Relaxed structures: F-43m ZnSe(110) on P21/c La2Si2O7(011)

4 cells of ZnSe(110) on 1 of La2Si2O7(011), with [001] along [100]; the film is strained by −1.1% and −3.9% in the plane and +2.3% along its normal. The learned potential PET-MAD placed the film on the substrate, for up to three pairs of terminations. DFT then relaxed up to 6 Å on each side of the interface, with the rest of the substrate held and the rest of the film rigid, and the same atoms of each slab alone.

The strained slab of F-43m ZnSe(110) alone (40 Se and 40 Zn atoms), relaxed in r2SCAN+rVV10:
80
Lattice="5.4243 0 0 -0.0936 15.7818 0 0 0 32" pbc="T T F"
Se 2.54 0.712 6.63
Se 2.518 4.657 6.629
Se 2.495 8.602 6.63
Se 2.471 12.548 6.629
Zn 3.654 2.691 7.28
Zn 3.63 6.636 7.28
Zn 3.607 10.582 7.279
Zn 3.582 14.528 7.28
Zn 1.39 0.714 8.768
Zn 1.366 4.66 8.768
Zn 1.343 8.605 8.768
Zn 1.32 12.551 8.768
Se 5.395 2.681 8.898
Se 5.371 6.627 8.898
Se 5.348 10.572 8.898
Se 5.324 14.517 8.898
Se 2.669 0.708 10.878
Zn 4.055 2.687 10.932
Se 2.646 4.653 10.878
Zn 4.032 6.632 10.932
Se 2.622 8.599 10.878
Zn 4.008 10.578 10.932
Se 2.599 12.544 10.878
Zn 3.985 14.523 10.932
Zn 1.372 0.711 12.942
Se 5.395 2.677 12.942
Zn 1.348 4.656 12.942
Se 5.372 6.623 12.942
Zn 1.325 8.602 12.942
Se 5.348 10.568 12.942
Zn 1.301 12.547 12.942
Se 5.325 14.513 12.942
Se 2.695 0.704 14.983
Zn 4.072 2.683 14.983
Se 2.671 4.65 14.983
Zn 4.049 6.629 14.983
Se 2.648 8.595 14.983
Zn 4.025 10.574 14.983
Se 2.624 12.541 14.983
Zn 4.002 14.52 14.983
Zn 1.372 0.711 17.024
Se 5.395 2.677 17.024
Zn 1.348 4.656 17.024
Se 5.372 6.623 17.024
Zn 1.325 8.602 17.024
Se 5.348 10.568 17.024
Zn 1.301 12.547 17.024
Se 5.325 14.513 17.024
Se 2.695 0.704 19.065
Zn 4.072 2.683 19.065
Se 2.671 4.65 19.065
Zn 4.049 6.629 19.065
Se 2.648 8.595 19.065
Zn 4.025 10.574 19.065
Se 2.624 12.541 19.065
Zn 4.002 14.52 19.065
Zn 1.357 0.706 21.075
Se 5.374 2.673 21.127
Zn 1.334 4.651 21.075
Se 5.351 6.618 21.127
Zn 1.31 8.597 21.075
Se 5.327 10.563 21.127
Zn 1.287 12.542 21.075
Se 5.304 14.509 21.127
Se 2.701 0.695 23.105
Se 2.678 4.64 23.105
Se 2.654 8.586 23.105
Se 2.631 12.531 23.105
Zn 4.095 2.673 23.237
Zn 4.072 6.618 23.237
Zn 4.048 10.564 23.237
Zn 4.025 14.509 23.237
Zn 0.96 0.704 24.721
Zn 0.937 4.649 24.721
Zn 0.914 8.594 24.721
Zn 0.89 12.54 24.721
Se 5.251 2.67 25.371
Se 5.227 6.615 25.371
Se 5.204 10.561 25.371
Se 5.18 14.506 25.371
